Relaxed surfaces of YW2O6 (Pmc21)

Miller indices refer to the conventional cell with roughly a = 7.8 Å, b = 5.3 Å, c = 5.5 Å. A slab's termination, or an adsorbate's site, needn't be the most stable one. Unless it was free, the lattice is the bulk crystal's, which may come from another functional.

A (100) slab (48 O, 16 W and 8 Y atoms), relaxed in r2SCAN with the first 28 atoms held:
72
Lattice="5.4997 0 0 0 10.6269 0 0 0 30.8989" pbc="T T F"
O 4.164 2.46 13.004
O 1.414 2.853 13.004
O 4.164 7.774 13.004
O 1.414 8.166 13.004
W 2.596 1.277 13.619
W 5.346 4.036 13.619
W 2.596 6.591 13.619
W 5.346 9.35 13.619
O 1.025 0.208 13.739
O 3.775 5.105 13.739
O 1.025 5.521 13.739
O 3.775 10.419 13.739
O 2.646 1.601 15.449
O 5.396 3.713 15.449
O 2.646 6.914 15.449
O 5.396 9.026 15.449
O 1.025 0.208 17.159
O 3.775 5.105 17.159
O 1.025 5.521 17.159
O 3.775 10.419 17.159
W 2.596 1.277 17.279
W 5.346 4.036 17.279
W 2.596 6.591 17.279
W 5.346 9.35 17.279
O 4.164 2.46 17.895
O 1.414 2.853 17.895
O 4.164 7.774 17.895
O 1.414 8.166 17.895
O 2.709 1.764 7.695
O 5.459 8.863 7.695
W 2.647 1.333 9.33
O 3.898 5.157 9.306
O 1.148 5.47 9.306
W 5.397 9.294 9.33
O 1.069 0.199 9.447
O 3.819 10.428 9.447
W 5.409 4.076 9.585
W 2.659 6.551 9.585
O 4.158 2.461 10.091
O 1.438 2.796 10.082
O 4.188 7.831 10.082
O 1.408 8.166 10.091
Y 0.164 1.349 11.522
O 5.091 4.562 11.538
O 2.342 6.065 11.538
Y 2.914 9.278 11.522
O 2.451 0.832 11.582
Y 2.892 3.851 11.561
Y 0.142 6.776 11.561
O 5.201 9.795 11.582
Y 0.142 1.462 19.338
O 5.201 4.482 19.317
O 2.451 6.145 19.317
Y 2.892 9.165 19.338
O 2.342 0.752 19.361
Y 2.914 3.965 19.377
Y 0.164 6.662 19.377
O 5.091 9.875 19.361
O 4.188 2.518 20.817
O 1.408 2.852 20.808
O 4.158 7.775 20.808
O 1.438 8.109 20.817
W 2.659 1.238 21.314
W 5.409 9.389 21.314
O 3.819 5.114 21.451
O 1.069 5.512 21.451
O 1.148 0.157 21.593
W 5.397 3.98 21.569
W 2.647 6.647 21.569
O 3.898 10.47 21.593
O 5.459 3.55 23.204
O 2.709 7.077 23.204

A (100) slab (24 O, 8 W and 4 Y atoms), relaxed in r2SCAN with the first 16 atoms held:
36
Lattice="5.3134 0 0 0 5.4997 0 0 0 29.1889" pbc="T T F"
W 4.036 2.596 11.909
W 1.277 5.346 11.909
O 5.105 1.025 12.029
O 0.208 3.775 12.029
O 3.713 2.646 13.739
O 1.601 5.396 13.739
O 5.105 1.025 15.449
O 0.208 3.775 15.449
W 4.036 2.596 15.569
W 1.277 5.346 15.569
O 2.46 1.414 16.185
O 2.853 4.164 16.185
Y 3.902 0.149 17.639
O 4.508 2.424 17.639
Y 1.411 2.899 17.639
O 0.806 5.174 17.639
O 0.247 1.813 7.711
O 5.067 4.563 7.711
W 1.266 0.275 8.002
W 4.047 3.025 8.002
O 2.813 1.491 8.11
O 2.5 4.241 8.11
Y 3.87 0.158 9.78
Y 1.443 2.908 9.78
O 4.59 2.359 9.871
O 0.724 5.109 9.871
O 2.459 1.414 11.226
O 2.854 4.164 11.226
O 2.484 1.384 19.109
O 2.829 4.134 19.109
O 5.114 1.02 19.77
O 0.2 3.77 19.77
W 3.996 2.588 19.865
W 1.318 5.338 19.865
O 3.571 2.667 21.488
O 1.742 5.417 21.488

A (011) slab (36 O, 12 W and 6 Y atoms), relaxed in r2SCAN with the first 18 atoms held:
54
Lattice="7.6472 0 0 0 7.7995 0 0 0 25.1356" pbc="T T F"
O 3.262 1.454 11.471
O 6.526 2.19 11.492
O 6.526 5.61 11.492
O 3.262 6.345 11.471
Y 1.351 0 11.629
Y 5.06 0 11.749
O 7.116 0 12.894
O 1.145 2.19 13.104
O 1.145 5.61 13.104
O 3.279 3.9 13.228
W 3.018 2.07 13.426
W 6.912 2.07 13.353
W 3.018 5.73 13.426
W 6.912 5.73 13.353
O 2.567 0 13.645
O 6.724 3.9 13.62
O 4.967 1.454 13.664
O 4.967 6.345 13.664
O 6.927 1.361 7.746
O 2.845 1.495 7.737
O 2.845 6.305 7.737
O 6.927 6.438 7.746
Y 1.057 0 7.982
Y 5.112 0 7.975
O 4.945 2.248 9.307
O 4.945 5.552 9.307
O 7.127 3.9 9.383
W 3.08 2.026 9.498
W 3.08 5.773 9.498
O 3.651 0 9.609
W 6.807 2.075 9.584
O 2.804 3.9 9.602
W 6.807 5.724 9.584
O 1.113 1.45 9.813
O 1.113 6.349 9.813
O 6.421 0 9.938
O 7.234 1.575 15.252
O 2.875 2.155 15.293
O 2.875 5.645 15.293
O 7.234 6.224 15.252
Y 5.431 0 15.607
Y 1.291 0 15.743
O 3.372 0 16.9
O 7.097 0 17.15
O 5.239 2.016 17.051
W 3.303 2.055 17.105
W 3.303 5.744 17.105
O 5.239 5.784 17.051
W 7.147 2.218 17.207
W 7.147 5.582 17.207
O 1.353 1.945 17.368
O 3.306 3.9 17.377
O 1.353 5.855 17.368
O 7.074 3.9 18.073

A (111) slab (36 O, 12 W and 6 Y atoms), relaxed in r2SCAN with the first 18 atoms held:
54
Lattice="7.6472 0 0 3.6919 8.6853 0 0 0 24.9718" pbc="T T F"
O 6.258 4.837 11.082
O 6.526 2.136 11.616
O 4.837 7.041 11.558
O 8.659 6.134 11.738
W 2.957 6.824 11.729
W 6.71 6.792 11.795
O 3.262 2.806 11.921
O 6.971 8.522 12.423
Y 8.999 4.042 12.703
Y 5.06 3.99 12.81
O 10.416 8.35 12.775
O 1.145 1.427 13.063
O 3.262 5.418 13.201
W 6.912 1.426 13.339
W 3.018 1.393 13.405
O 6.526 6.069 13.543
O 7.116 3.486 13.838
O 4.967 1.841 13.89
O 2.976 6.536 7.939
O 2.485 3.958 8.304
O 8.667 8.476 8.285
W 10.633 8.364 8.504
O 6.974 4.478 8.581
O 4.95 8.044 8.568
W 6.847 8.464 8.688
O 7.055 1.548 8.943
Y 8.897 5.617 9.121
Y 5.005 5.685 9.148
O 2.869 1.476 9.228
O 4.876 3.182 9.555
O 6.979 6.875 9.695
W 2.995 3.216 9.85
W 6.762 3.117 9.929
O 10.302 7.884 10.211
O 8.688 3.479 10.474
O 3.199 5.191 10.464
O 2.546 3.117 14.547
O 8.826 5.402 14.933
O 2.936 0.362 14.96
O 4.973 4.498 15.165
W 6.97 5.126 15.189
W 3.016 5.029 15.287
O 7.254 1.405 15.452
O 3.393 6.706 16.011
Y 5.292 2.479 16.117
O 6.846 6.682 16.234
O 8.996 8.516 16.423
W 10.907 8.473 16.423
Y 1.49 2.471 16.464
O 7.184 3.777 16.568
W 7.04 8.513 16.641
O 2.711 4.254 16.882
O 1.355 0.171 17.022
O 3.556 1.694 17.228

A (210) slab (48 O, 16 W and 8 Y atoms), relaxed in r2SCAN with the first 32 atoms held:
72
Lattice="5.4997 0 0 0 13.1819 0 0 0 29.1937" pbc="T T F"
O 2.646 8.213 12.078
W 5.346 11.259 12.112
Y 0.149 1.469 12.19
W 5.346 4.81 12.305
O 2.424 0.981 12.548
O 1.414 3.492 12.509
O 4.164 3.175 12.741
O 1.414 10.669 13.308
O 4.164 10.353 13.541
O 5.174 12.863 13.502
W 2.596 9.035 13.744
W 2.596 2.586 13.938
Y 2.899 12.375 13.86
O 5.396 5.632 13.972
O 1.025 8.102 14.28
O 3.775 7.766 14.527
O 1.025 1.794 14.667
O 3.775 1.459 14.913
O 2.646 3.929 15.222
W 5.346 6.975 15.256
Y 0.149 10.367 15.334
W 5.346 0.526 15.449
O 2.424 9.879 15.692
O 1.414 12.39 15.653
O 4.164 12.074 15.885
O 1.414 6.386 16.452
O 5.174 8.58 16.646
O 4.164 6.069 16.684
W 2.596 4.751 16.888
Y 2.899 8.092 17.004
O 5.396 1.348 17.116
W 2.596 11.484 17.082
O 4.269 9.423 7.623
W 3.056 10.717 8.24
O 1.38 10.144 8.535
O 2.948 12.405 9.016
W 5.339 9.076 9.165
Y 0.197 5.789 9.391
O 2.356 5.245 9.451
O 1.315 7.788 9.52
O 4.196 7.541 9.733
O 1.577 1.712 10.204
O 5.121 4.029 10.397
O 4.112 1.366 10.536
W 2.642 0.221 10.604
Y 2.941 3.455 10.675
W 2.625 6.897 10.737
O 5.409 9.929 10.859
O 0.994 12.453 11.137
O 3.696 12.034 11.541
O 1.018 6.099 11.55
O 3.777 5.766 11.785
O 1.027 3.794 17.409
O 3.768 3.461 17.643
O 0.946 10.708 17.653
O 3.743 10.29 18.056
O 2.659 12.814 18.335
W 5.374 2.664 18.457
Y 0.191 6.105 18.518
W 5.392 9.34 18.589
O 1.362 8.195 18.658
O 2.371 5.532 18.797
O 4.327 7.849 18.989
O 1.446 2.019 19.461
O 4.065 1.773 19.673
O 5.106 4.315 19.742
Y 2.946 3.772 19.803
W 2.589 0.485 20.029
O 0.198 10.338 20.178
O 4.13 12.598 20.658
W 0.306 12.025 20.954
O 1.519 0.138 21.571
